Relaxed structures from a DFT study of Te on Si's site at the double Shockley stacking fault (6,2) on (0001) in SiC (P63mc); 4H polytype

They can include metastable forms, forms that only their symmetry keeps from distorting, and reference structures, such as a clean host or a free molecule. Many lattices were held, and may come from another functional. Learned potentials proposed many of the starting structures, and made any amorphous part.

A periodic cell with the fault and a point defect at one site (144 C, 143 Si and 1 Te atoms), relaxed in r2SCAN:
288
Lattice="9.2277 -5.3276 0 0 10.6552 0 -1.538 0.8879 30.1994" pbc="T T T"
Si 4.615 -2.664 0.01
Si 7.691 -2.664 0.01
Si 0.001 0 0.01
Si 3.077 0 0.009
Si 6.153 0 0.01
Si 1.539 2.663 0.01
Si 4.615 2.663 0.01
Si 7.691 2.663 0.01
Si 0.001 5.327 0.01
Si 3.077 5.327 0.01
Si 6.153 5.327 0.01
Si 1.539 7.991 0.01
C 4.616 -2.664 1.895
C 7.692 -2.665 1.895
C 0.002 -0.001 1.895
C 3.078 -0.001 1.894
C 6.154 -0.001 1.895
C 1.54 2.663 1.895
C 4.616 2.663 1.895
C 7.692 2.663 1.895
C 0.002 5.327 1.895
C 3.078 5.327 1.895
C 6.154 5.327 1.895
C 1.54 7.991 1.895
Si 7.692 -4.44 2.527
Si 3.078 -1.776 2.527
Si 6.154 -1.777 2.527
Si 1.54 0.887 2.527
Si 4.616 0.887 2.527
Si 7.692 0.887 2.527
Si 0.002 3.551 2.527
Si 3.078 3.551 2.527
Si 6.154 3.551 2.527
Si 1.54 6.215 2.527
Si 4.616 6.215 2.527
Si 0.002 8.879 2.527
C 7.692 -4.441 4.418
C 3.078 -1.777 4.417
C 6.154 -1.777 4.418
C 1.54 0.887 4.418
C 4.616 0.887 4.418
C 7.692 0.887 4.418
C 0.002 3.551 4.418
C 3.078 3.551 4.418
C 6.154 3.551 4.418
C 1.54 6.215 4.418
C 4.616 6.215 4.418
C 0.002 8.878 4.418
Si 4.616 -2.665 5.043
Si 7.692 -2.665 5.043
Si 0.002 -0.001 5.043
Si 3.078 -0.001 5.043
Si 6.154 -0.001 5.043
Si 1.54 2.663 5.043
Si 4.616 2.663 5.043
Si 7.692 2.663 5.043
Si 0.002 5.327 5.043
Si 3.078 5.327 5.043
Si 6.154 5.327 5.043
Si 1.54 7.991 5.043
C 4.615 -2.664 6.927
C 7.691 -2.664 6.927
C 0.002 -0.001 6.927
C 3.078 -0.001 6.927
C 6.153 -0.001 6.927
C 1.539 2.663 6.927
C 4.615 2.663 6.927
C 7.691 2.663 6.927
C 0.002 5.327 6.928
C 3.077 5.327 6.927
C 6.153 5.327 6.927
C 1.54 7.991 6.927
Si 6.153 -3.552 7.56
Si 1.54 -0.888 7.559
Si 4.615 -0.888 7.56
Si 7.691 -0.888 7.56
Si 0.002 1.775 7.56
Si 3.077 1.775 7.559
Si 6.153 1.775 7.56
Si 1.54 4.439 7.56
Si 4.615 4.439 7.56
Si 7.691 4.439 7.56
Si 0.002 7.103 7.56
Si 3.078 7.103 7.56
C 6.153 -3.552 9.451
C 1.539 -0.888 9.45
C 4.615 -0.888 9.451
C 7.691 -0.888 9.451
C 0.001 1.775 9.45
C 3.077 1.775 9.45
C 6.153 1.776 9.45
C 1.539 4.439 9.451
C 4.615 4.439 9.45
C 7.691 4.44 9.451
C 0.001 7.104 9.451
C 3.077 7.103 9.451
Si 4.615 -2.664 10.076
Si 7.692 -2.664 10.075
Si 0.002 0 10.076
Si 3.076 0 10.077
Si 6.153 0 10.076
Si 1.539 2.663 10.077
Si 4.614 2.663 10.075
Si 7.691 2.663 10.076
Si 0.001 5.328 10.076
Si 3.077 5.328 10.076
Si 6.152 5.327 10.076
Si 1.539 7.992 10.075
C 4.615 -2.664 11.962
C 7.692 -2.665 11.96
C 0.001 0 11.962
C 3.076 0 11.962
C 6.153 -0.001 11.962
C 1.539 2.662 11.962
C 4.613 2.662 11.96
C 7.689 2.663 11.962
C 0.001 5.328 11.962
C 3.076 5.328 11.962
C 6.152 5.327 11.962
C 1.538 7.993 11.96
Si 7.691 -4.441 12.588
Si 3.077 -1.775 12.588
Si 6.155 -1.778 12.587
Si 1.538 0.888 12.593
Si 4.614 0.886 12.588
Si 7.69 0.888 12.59
Si 0.002 3.552 12.588
Si 3.075 3.552 12.588
Si 6.15 3.55 12.587
Si 1.538 6.218 12.587
Si 4.614 6.215 12.59
Si 0 8.88 12.588
C 3.079 -1.775 14.474
C 6.158 -1.78 14.471
C 1.538 0.887 14.484
C 4.614 0.884 14.474
C 7.69 0.888 14.478
C 6.146 3.548 14.472
C 0.003 3.553 14.474
C 3.073 3.553 14.475
C 1.538 6.222 14.472
C 4.614 6.215 14.478
C 7.69 6.212 14.474
C -0.002 8.881 14.474
Si 6.156 -3.554 15.102
Si 4.622 -0.893 15.094
Si 7.693 -0.891 15.102
Si -0.005 1.779 15.103
Si 3.082 1.778 15.103
Si 6.149 1.774 15.102
Si 1.538 4.449 15.094
Si 4.611 4.437 15.102
Si 7.682 4.435 15.094
Si 0.001 7.107 15.102
Si 3.076 7.107 15.102
Si 1.538 9.76 15.103
C 4.629 -0.897 16.975
C 7.694 -0.888 16.991
C -0.013 1.783 16.995
C 3.088 1.782 16.995
C 6.149 1.772 16.991
C 4.609 4.439 16.991
C 7.675 4.431 16.974
C 1.537 4.457 16.975
C -0.002 7.107 16.991
C 3.078 7.107 16.991
C 6.154 7.099 16.991
C 1.538 9.752 16.996
Si 7.685 -2.661 17.614
Si 3.087 -0.007 17.589
Si 6.16 -0.003 17.612
Si 1.537 2.676 17.589
Si 4.618 2.666 17.614
Si 7.683 2.658 17.612
Si -0.003 5.336 17.612
Si 3.078 5.336 17.611
Si 6.143 5.325 17.612
Si 1.538 7.985 17.614
Si 4.62 7.985 17.612
Si -0.011 10.649 17.588
C 7.697 -2.669 19.515
C 3.308 -0.136 19.495
C 6.187 -0.011 19.502
C 7.661 2.639 19.502
C 4.603 2.658 19.515
C 1.535 2.934 19.495
C 6.115 5.317 19.502
C -0.011 5.365 19.501
C 3.083 5.364 19.501
C 1.537 8.001 19.515
C 4.64 7.965 19.502
C -0.233 10.521 19.494
Te 1.538 0.888 19.809
Si 6.152 -1.778 20.136
Si 7.688 0.889 20.129
Si 6.147 3.55 20.136
Si 1.536 6.218 20.136
Si 4.613 6.215 20.129
Si 4.695 0.884 20.159
Si -0.04 3.626 20.159
Si 3.112 3.625 20.159
Si 7.606 6.212 20.159
Si -0.045 8.81 20.159
Si 3.12 8.809 20.16
C 6.149 -1.775 22.025
C 4.623 0.89 22.033
C 7.688 0.889 22.024
C -0.008 3.56 22.033
C 3.081 3.56 22.033
C 6.151 3.553 22.025
C 1.536 6.215 22.025
C 4.612 6.216 22.024
C 7.678 6.218 22.032
C -0.005 8.87 22.033
C 3.078 8.87 22.033
C 1.537 0.889 22.052
Si 6.144 -3.547 22.664
Si 4.614 -0.888 22.657
Si 7.681 -0.884 22.665
Si -0.015 1.785 22.655
Si 3.089 1.785 22.656
Si 6.157 1.781 22.665
Si 1.537 4.442 22.656
Si 4.619 4.444 22.665
Si 7.686 4.439 22.657
Si -0.001 7.096 22.665
Si 3.074 7.096 22.665
Si 1.537 9.752 22.655
C 4.613 -0.888 24.55
C -0.003 1.777 24.547
C 3.077 1.777 24.548
C 1.537 4.44 24.549
C 7.689 4.44 24.55
C 1.537 9.766 24.547
C 6.148 -3.55 24.554
C 7.686 -0.886 24.554
C 6.153 1.778 24.554
C 4.616 4.441 24.554
C -0.001 7.101 24.554
C 3.075 7.101 24.554
Si 6.15 -1.775 25.178
Si 1.537 0.888 25.171
Si 4.615 0.888 25.175
Si 7.689 0.888 25.18
Si -0.001 3.553 25.175
Si 3.076 3.553 25.175
Si 6.153 3.553 25.178
Si 1.537 6.214 25.178
Si 4.613 6.216 25.18
Si 7.688 6.216 25.175
Si -0.001 8.878 25.175
Si 3.076 8.878 25.175
C 7.69 -4.44 27.06
C 3.076 -1.776 27.06
C 6.151 -1.776 27.063
C 1.538 0.888 27.058
C 4.614 0.888 27.06
C 7.69 0.888 27.064
C 0 3.552 27.06
C 3.076 3.552 27.06
C 6.152 3.552 27.062
C 1.538 6.215 27.063
C 4.614 6.216 27.064
C 0 8.879 27.06
Si 4.614 -2.664 27.694
Si 7.69 -2.664 27.693
Si 0 0 27.692
Si 3.076 0 27.692
Si 6.152 0 27.694
Si 1.538 2.663 27.692
Si 4.614 2.664 27.693
Si 7.69 2.664 27.694
Si 0 5.327 27.694
Si 3.076 5.327 27.694
Si 6.152 5.328 27.694
Si 1.538 7.991 27.693
C 4.615 -2.664 29.585
C 7.691 -2.664 29.584
C 0.001 0 29.583
C 3.077 0 29.583
C 6.153 0 29.585
C 1.539 2.663 29.583
C 4.615 2.663 29.584
C 7.691 2.664 29.585
C 0.001 5.327 29.585
C 3.077 5.327 29.585
C 6.153 5.328 29.585
C 1.539 7.991 29.584

A periodic cell with the fault and a point defect at one site (144 C, 143 Si and 1 Te atoms), relaxed in r2SCAN:
288
Lattice="9.2277 -5.3276 0 0 10.6552 0 -1.538 0.8879 30.1994" pbc="T T T"
Si 9.226 -5.321 0.016
Si 4.613 -2.657 0.016
Si 7.689 -2.657 0.017
Si 3.075 0.007 0.016
Si 6.151 0.006 0.016
Si 1.537 2.672 0.016
Si 4.612 2.672 0.016
Si 7.688 2.67 0.017
Si -0.001 5.335 0.018
Si 3.075 5.336 0.017
Si 6.15 5.335 0.018
Si 1.536 7.998 0.016
C 4.614 -2.66 1.9
C 7.689 -2.66 1.901
C -0.001 0.004 1.9
C 3.076 0.004 1.9
C 6.152 0.004 1.9
C 1.538 2.668 1.9
C 4.613 2.668 1.9
C 7.689 2.667 1.901
C 0 5.332 1.901
C 3.076 5.332 1.901
C 6.151 5.332 1.901
C 1.537 7.995 1.9
Si 7.689 -4.437 2.531
Si 3.075 -1.773 2.53
Si 6.151 -1.773 2.531
Si 1.537 0.891 2.53
Si 4.614 0.891 2.53
Si 7.689 0.891 2.531
Si 0 3.555 2.531
Si 3.076 3.555 2.531
Si 6.151 3.555 2.531
Si 1.538 6.219 2.531
Si 4.613 6.219 2.531
Si 0 8.882 2.531
C 7.69 -4.44 4.421
C 3.076 -1.776 4.42
C 6.152 -1.776 4.42
C 1.538 0.888 4.42
C 4.614 0.888 4.42
C 7.69 0.888 4.421
C 0 3.552 4.42
C 3.076 3.552 4.42
C 6.152 3.552 4.42
C 1.538 6.216 4.421
C 4.614 6.216 4.421
C 0 8.879 4.42
Si 4.614 -2.664 5.044
Si 7.69 -2.664 5.044
Si 0 0 5.043
Si 3.076 0 5.043
Si 6.152 0 5.044
Si 1.538 2.664 5.043
Si 4.614 2.664 5.044
Si 7.69 2.664 5.043
Si 0 5.327 5.043
Si 3.076 5.328 5.044
Si 6.152 5.327 5.043
Si 1.538 7.991 5.044
C 7.69 -2.666 6.927
C 3.076 -0.003 6.926
C 6.152 -0.003 6.927
C 1.538 2.661 6.927
C 4.614 2.661 6.927
C 7.69 2.661 6.927
C 0 5.325 6.927
C 3.076 5.325 6.927
C 6.152 5.325 6.927
C 1.538 7.989 6.927
C 4.614 7.989 6.927
C 0 10.652 6.927
Si 4.614 -0.891 7.558
Si 7.69 -0.891 7.557
Si 0.001 1.772 7.557
Si 3.076 1.772 7.557
Si 6.152 1.773 7.557
Si 1.538 4.437 7.558
Si 4.614 4.437 7.558
Si 7.69 4.436 7.557
Si 0 7.1 7.557
Si 3.076 7.1 7.558
Si 6.152 7.1 7.557
Si 1.538 9.764 7.558
C 4.615 -0.894 9.448
C 7.691 -0.894 9.447
C 0.001 1.769 9.446
C 3.076 1.77 9.446
C 6.152 1.77 9.447
C 1.538 4.434 9.448
C 4.614 4.434 9.447
C 7.69 4.434 9.448
C 0 7.098 9.448
C 3.077 7.098 9.448
C 6.153 7.098 9.447
C 1.539 9.761 9.448
Si 7.692 -2.671 10.069
Si 3.077 -0.007 10.071
Si 6.153 -0.006 10.071
Si 1.539 2.657 10.071
Si 4.613 2.657 10.069
Si 7.69 2.657 10.071
Si 0.001 5.322 10.072
Si 3.076 5.322 10.072
Si 6.152 5.321 10.071
Si 1.539 7.984 10.071
Si 4.615 7.985 10.071
Si 0.001 10.649 10.071
C 7.693 -2.675 11.952
C 3.076 -0.01 11.955
C 6.153 -0.01 11.955
C 1.539 2.655 11.955
C 4.612 2.653 11.952
C 7.689 2.654 11.956
C 0.001 5.319 11.957
C 3.076 5.32 11.957
C 6.152 5.318 11.955
C 1.538 7.981 11.956
C 4.615 7.982 11.956
C 0.001 10.645 11.955
Si 6.158 -1.788 12.577
Si 1.538 0.878 12.58
Si 4.615 0.878 12.58
Si 7.69 0.878 12.584
Si 0.001 3.543 12.58
Si 3.076 3.543 12.58
Si 6.147 3.54 12.577
Si 1.538 6.206 12.585
Si 4.615 6.206 12.584
Si 7.69 6.205 12.58
Si 0.001 8.869 12.581
Si 3.076 8.869 12.581
C 6.164 -1.792 14.458
C 1.539 0.877 14.466
C 4.615 0.873 14.466
C 7.69 0.877 14.471
C 0.002 3.543 14.466
C 3.076 3.543 14.466
C 6.142 3.535 14.458
C 1.539 6.205 14.473
C 4.615 6.205 14.471
C 7.691 6.201 14.465
C 0 8.866 14.466
C 3.077 8.866 14.466
Si 4.627 -0.911 15.075
Si 7.693 -0.899 15.095
Si 0.001 1.769 15.085
Si 3.076 1.769 15.085
Si 6.15 1.763 15.095
Si 1.539 4.428 15.097
Si 4.612 4.429 15.095
Si 7.678 4.417 15.075
Si -0.001 7.092 15.098
Si 3.079 7.092 15.099
Si 6.155 7.09 15.095
Si 1.539 9.755 15.087
C 4.641 -0.921 16.949
C 7.664 4.406 16.949
C 7.696 -0.9 16.985
C -0.003 1.77 16.972
C 3.08 1.77 16.972
C 6.148 1.759 16.984
C 1.538 4.426 16.988
C 4.608 4.428 16.985
C -0.001 7.092 16.986
C 3.078 7.092 16.986
C 6.157 7.087 16.985
C 1.538 9.764 16.985
Si 3.123 -0.013 17.532
Si -0.048 10.643 17.533
Si 7.688 -2.676 17.613
Si 6.158 -0.015 17.61
Si 1.538 2.646 17.597
Si 7.685 2.645 17.609
Si 4.615 2.652 17.613
Si 0.004 5.317 17.617
Si 3.072 5.317 17.617
Si 6.146 5.313 17.61
Si 1.538 7.977 17.609
Si 4.62 7.973 17.609
C 3.314 -0.059 19.371
C -0.24 10.597 19.371
C 7.683 -2.66 19.504
C 6.191 -0.013 19.504
C 7.679 2.643 19.504
C 1.536 2.68 19.5
C 4.618 2.667 19.504
C 0.008 5.32 19.508
C 3.065 5.319 19.507
C 6.11 5.315 19.504
C 1.537 7.989 19.49
C 4.622 7.97 19.504
Si 6.151 -1.777 20.137
Si 4.697 0.908 20.121
Si 7.705 0.877 20.134
Si -0.015 3.552 20.146
Si 3.088 3.552 20.145
Si 6.151 3.551 20.136
Si 1.537 6.213 20.128
Si 4.595 6.204 20.135
Si 7.604 6.236 20.12
Si -0.009 8.857 20.135
Si 3.082 8.856 20.136
Te 1.537 0.585 20.234
C 7.69 -4.424 22.02
C 3.086 -1.758 22.031
C 6.15 -1.763 22.026
C 4.608 0.903 22.021
C 7.689 0.901 22.024
C -0.007 3.571 22.033
C 3.077 3.571 22.033
C 6.149 3.565 22.026
C 1.536 6.232 22.023
C 4.61 6.228 22.024
C -0.015 8.897 22.031
C 1.536 0.977 22.288
Si 6.142 -3.537 22.66
Si 4.616 -0.876 22.665
Si 7.683 -0.868 22.659
Si -0.042 1.832 22.724
Si 3.113 1.832 22.724
Si 6.156 1.791 22.66
Si 1.535 4.455 22.665
Si 4.616 4.459 22.659
Si 7.682 4.452 22.665
Si -0.006 7.118 22.661
Si 3.077 7.118 22.661
Si 1.536 9.76 22.681
C 6.145 -3.538 24.554
C 1.535 -0.884 24.575
C 4.611 -0.871 24.56
C 7.685 -0.872 24.554
C -0.025 1.797 24.597
C 3.095 1.797 24.597
C 6.153 1.789 24.554
C 1.535 4.45 24.559
C 4.613 4.455 24.554
C 7.687 4.457 24.559
C -0.002 7.116 24.555
C 3.072 7.116 24.555
Si 7.675 -4.428 25.199
Si 3.074 -1.765 25.188
Si 6.149 -1.762 25.181
Si 1.535 0.901 25.188
Si 4.624 0.9 25.199
Si 7.689 0.902 25.181
Si -0.008 3.573 25.196
Si 3.078 3.573 25.196
Si 6.15 3.565 25.181
Si 1.535 6.228 25.182
Si 4.61 6.229 25.181
Si -0.004 8.89 25.188
C 7.682 -4.432 27.079
C 3.076 -1.766 27.072
C 6.151 -1.766 27.068
C 1.536 0.899 27.073
C 4.617 0.896 27.079
C 7.688 0.899 27.068
C -0.003 3.567 27.077
C 3.074 3.567 27.077
C 6.148 3.562 27.068
C 1.535 6.228 27.068
C 4.611 6.227 27.068
C -0.005 8.889 27.072
Si 4.613 -2.654 27.701
Si 7.687 -2.654 27.703
Si -0.003 0.01 27.703
Si 3.075 0.01 27.703
Si 6.153 0.009 27.704
Si 1.536 2.676 27.703
Si 4.612 2.674 27.703
Si 7.686 2.674 27.701
Si -0.002 5.341 27.704
Si 3.073 5.342 27.704
Si 6.146 5.336 27.704
Si 1.536 8.002 27.701
C 4.614 -2.656 29.592
C 7.688 -2.656 29.593
C -0.002 0.007 29.593
C 3.075 0.007 29.593
C 6.152 0.007 29.594
C 1.537 2.672 29.593
C 4.612 2.671 29.593
C 7.687 2.671 29.592
C -0.001 5.337 29.594
C 3.074 5.337 29.593
C 6.148 5.334 29.594
C 1.537 7.999 29.592

A periodic cell with the fault and a point defect at one site (144 C, 143 Si and 1 Te atoms), relaxed in r2SCAN:
288
Lattice="9.2277 -5.3276 0 0 10.6552 0 -1.538 0.8879 30.1994" pbc="T T T"
Si 7.687 -2.665 0.014
Si 3.073 -0.001 0.014
Si 6.149 -0.001 0.013
Si 9.225 -0.001 0.014
Si 1.535 2.663 0.013
Si 4.611 2.663 0.013
Si 7.687 2.663 0.014
Si 3.073 5.327 0.014
Si 6.149 5.326 0.014
Si 9.224 5.326 0.014
Si 1.535 7.99 0.013
Si 4.611 7.99 0.013
C 4.614 -2.664 1.896
C 7.69 -2.664 1.897
C 0 -0.001 1.896
C 3.076 -0.001 1.896
C 6.152 -0.001 1.896
C 1.538 2.663 1.896
C 4.614 2.663 1.896
C 7.69 2.663 1.897
C 0 5.327 1.897
C 3.076 5.327 1.897
C 6.152 5.327 1.897
C 1.538 7.991 1.896
Si 7.69 -4.44 2.529
Si 3.076 -1.776 2.529
Si 6.152 -1.776 2.529
Si 1.538 0.888 2.529
Si 4.614 0.888 2.529
Si 7.69 0.887 2.53
Si 0.001 3.551 2.53
Si 3.076 3.551 2.529
Si 6.152 3.551 2.529
Si 1.538 6.215 2.529
Si 4.614 6.215 2.53
Si 0.001 8.879 2.529
C 7.692 -4.44 4.418
C 3.079 -1.776 4.418
C 6.154 -1.776 4.418
C 1.54 0.888 4.418
C 4.616 0.888 4.418
C 7.692 0.888 4.418
C 0.003 3.552 4.418
C 3.078 3.552 4.418
C 6.154 3.552 4.418
C 1.541 6.216 4.418
C 4.616 6.216 4.418
C 0.002 8.879 4.418
Si 4.617 -2.663 5.044
Si 7.692 -2.664 5.044
Si 0.003 0 5.044
Si 3.079 0 5.044
Si 6.154 0 5.044
Si 1.541 2.664 5.044
Si 4.616 2.664 5.044
Si 7.692 2.664 5.044
Si 0.003 5.328 5.044
Si 3.079 5.328 5.044
Si 6.154 5.328 5.044
Si 1.541 7.992 5.044
C 4.617 -2.663 6.927
C 7.693 -2.663 6.926
C 0.003 0.001 6.927
C 3.079 0.001 6.926
C 6.155 0.001 6.927
C 1.541 2.665 6.926
C 4.617 2.665 6.926
C 7.693 2.665 6.927
C 0.003 5.329 6.926
C 3.079 5.329 6.926
C 6.155 5.329 6.926
C 1.541 7.993 6.926
Si 6.155 -3.551 7.56
Si 1.542 -0.886 7.559
Si 4.617 -0.887 7.56
Si 7.693 -0.887 7.559
Si 0.004 1.777 7.559
Si 3.079 1.777 7.559
Si 6.155 1.777 7.559
Si 1.541 4.441 7.56
Si 4.617 4.441 7.56
Si 7.693 4.441 7.56
Si 0.004 7.105 7.56
Si 3.079 7.105 7.559
C 6.156 -3.55 9.449
C 1.542 -0.886 9.448
C 4.619 -0.886 9.449
C 7.695 -0.886 9.449
C 0.005 1.778 9.448
C 3.08 1.778 9.448
C 6.156 1.778 9.449
C 1.542 4.442 9.449
C 4.618 4.442 9.449
C 7.694 4.442 9.449
C 0.005 7.106 9.449
C 3.08 7.106 9.448
Si 4.619 -2.662 10.075
Si 7.695 -2.662 10.074
Si 0.005 0.002 10.074
Si 3.081 0.002 10.074
Si 6.157 0.002 10.075
Si 1.543 2.666 10.074
Si 4.619 2.666 10.074
Si 7.695 2.666 10.075
Si 0.005 5.33 10.075
Si 3.081 5.33 10.075
Si 6.156 5.33 10.075
Si 1.543 7.994 10.074
C 4.62 -2.661 11.959
C 7.697 -2.662 11.957
C 0.006 0.003 11.959
C 3.082 0.003 11.958
C 6.159 0.003 11.959
C 1.544 2.667 11.958
C 4.619 2.666 11.958
C 7.695 2.666 11.959
C 0.006 5.331 11.959
C 3.082 5.331 11.959
C 6.157 5.33 11.96
C 1.544 7.996 11.958
Si 7.696 -4.437 12.585
Si 3.082 -1.773 12.584
Si 6.16 -1.774 12.584
Si 1.544 0.891 12.584
Si 4.62 0.89 12.584
Si 7.696 0.891 12.587
Si 0.006 3.555 12.584
Si 3.082 3.555 12.583
Si 6.156 3.554 12.584
Si 1.544 6.221 12.583
Si 4.62 6.219 12.587
Si 0.006 8.882 12.585
C 7.695 -4.438 14.473
C 3.083 -1.772 14.471
C 6.163 -1.776 14.468
C 1.544 0.891 14.473
C 4.621 0.889 14.47
C 7.696 0.891 14.474
C 0.007 3.555 14.471
C 3.081 3.557 14.47
C 6.153 3.552 14.47
C 1.544 6.225 14.468
C 4.62 6.219 14.474
C 0.004 8.883 14.472
Si 6.157 -3.55 15.097
Si 1.543 -0.887 15.089
Si 4.627 -0.89 15.085
Si 7.697 -0.885 15.096
Si 0.004 1.78 15.089
Si 3.084 1.781 15.086
Si 6.157 1.777 15.097
Si 4.618 4.443 15.097
Si 7.687 4.438 15.087
Si 1.543 4.451 15.084
Si 0.005 7.107 15.097
Si 3.082 7.108 15.097
C 6.157 -3.552 16.988
C 1.541 -0.886 16.99
C 4.634 -0.894 16.972
C 7.697 -0.886 16.987
C 0.003 1.779 16.99
C 3.083 1.78 16.985
C 6.153 1.775 16.987
C 4.613 4.442 16.987
C 7.676 4.433 16.976
C 1.542 4.461 16.971
C 0.002 7.11 16.988
C 3.08 7.111 16.987
Si 3.102 -0.008 17.544
Si 1.543 2.692 17.544
Si -0.022 10.644 17.549
Si 4.621 -2.667 17.606
Si 7.687 -2.659 17.608
Si 6.162 0.001 17.607
Si 4.622 2.669 17.607
Si 7.687 2.659 17.607
Si 0 5.337 17.606
Si 3.081 5.337 17.606
Si 6.145 5.33 17.608
Si 1.54 7.988 17.609
C 3.217 -0.071 19.447
C 1.545 2.826 19.447
C 4.627 -2.671 19.5
C 7.691 -2.665 19.505
C 6.169 -0.007 19.501
C 7.671 2.65 19.501
C 4.613 2.666 19.503
C -0.002 5.347 19.5
C 6.128 5.323 19.501
C 3.076 5.351 19.5
C 1.535 7.997 19.505
C -0.15 10.571 19.457
Si 6.15 -1.774 20.132
Te 1.53 0.887 20.112
Si 4.68 0.905 20.138
Si 7.687 0.886 20.129
Si -0.046 3.602 20.139
Si 3.122 3.605 20.138
Si 6.15 3.554 20.133
Si 1.535 6.217 20.132
Si 4.608 6.218 20.129
Si 7.616 6.229 20.142
Si -0.027 8.812 20.143
Si 3.094 8.818 20.139
C 6.143 -1.777 22.023
C 4.607 0.885 22.022
C 7.682 0.885 22.021
C -0.008 3.552 22.023
C 3.067 3.552 22.022
C 6.143 3.55 22.023
C 1.529 6.214 22.023
C 4.604 6.215 22.021
C 7.677 6.213 22.026
C -0.012 8.875 22.026
C 3.069 8.879 22.023
C 1.523 0.883 22.174
Si 4.609 -0.892 22.657
Si 7.675 -0.885 22.657
Si -0.057 1.8 22.695
Si 3.11 1.799 22.692
Si 6.15 1.777 22.656
Si 1.529 4.442 22.657
Si 4.61 4.443 22.656
Si 7.675 4.435 22.659
Si -0.011 7.092 22.659
Si 3.068 7.095 22.657
Si 6.133 7.105 22.659
Si 1.527 9.712 22.695
C 6.141 1.772 24.55
C 4.602 4.437 24.55
C 4.602 -0.891 24.551
C 7.678 -0.891 24.55
C -0.019 1.776 24.569
C 3.069 1.775 24.566
C 1.526 4.435 24.551
C 7.679 4.436 24.552
C -0.012 7.099 24.551
C 3.065 7.099 24.55
C 6.139 7.1 24.552
C 1.526 9.755 24.569
Si 6.141 -1.779 25.178
Si 1.526 0.884 25.186
Si 4.61 0.882 25.184
Si 7.679 0.884 25.178
Si 6.14 3.548 25.177
Si -0.013 3.556 25.185
Si 3.066 3.555 25.185
Si 1.527 6.213 25.178
Si 4.603 6.212 25.178
Si 7.671 6.21 25.186
Si -0.017 8.871 25.186
Si 3.071 8.871 25.185
C 6.145 -1.778 27.063
C 1.531 0.886 27.066
C 4.608 0.885 27.066
C 7.683 0.886 27.063
C 6.144 3.55 27.062
C -0.007 3.552 27.067
C 3.069 3.551 27.066
C 1.531 6.214 27.063
C 4.607 6.213 27.063
C 7.681 6.213 27.067
C -0.009 8.876 27.067
C 3.071 8.876 27.067
Si 7.683 -2.665 27.698
Si 3.071 -0.003 27.698
Si 6.147 -0.003 27.698
Si 1.531 2.663 27.698
Si 4.608 2.662 27.697
Si 7.681 2.661 27.698
Si -0.007 5.328 27.698
Si 3.069 5.327 27.698
Si 6.144 5.325 27.698
Si 1.532 7.989 27.698
Si 4.609 7.989 27.698
Si -0.008 10.653 27.699
C 7.686 -2.665 29.587
C 3.073 -0.001 29.587
C 6.149 -0.002 29.587
C 1.535 2.663 29.587
C 4.611 2.663 29.587
C 7.686 2.662 29.587
C -0.003 5.327 29.587
C 3.073 5.327 29.587
C 6.148 5.326 29.587
C 1.535 7.99 29.587
C 4.611 7.99 29.587
C -0.003 10.654 29.587
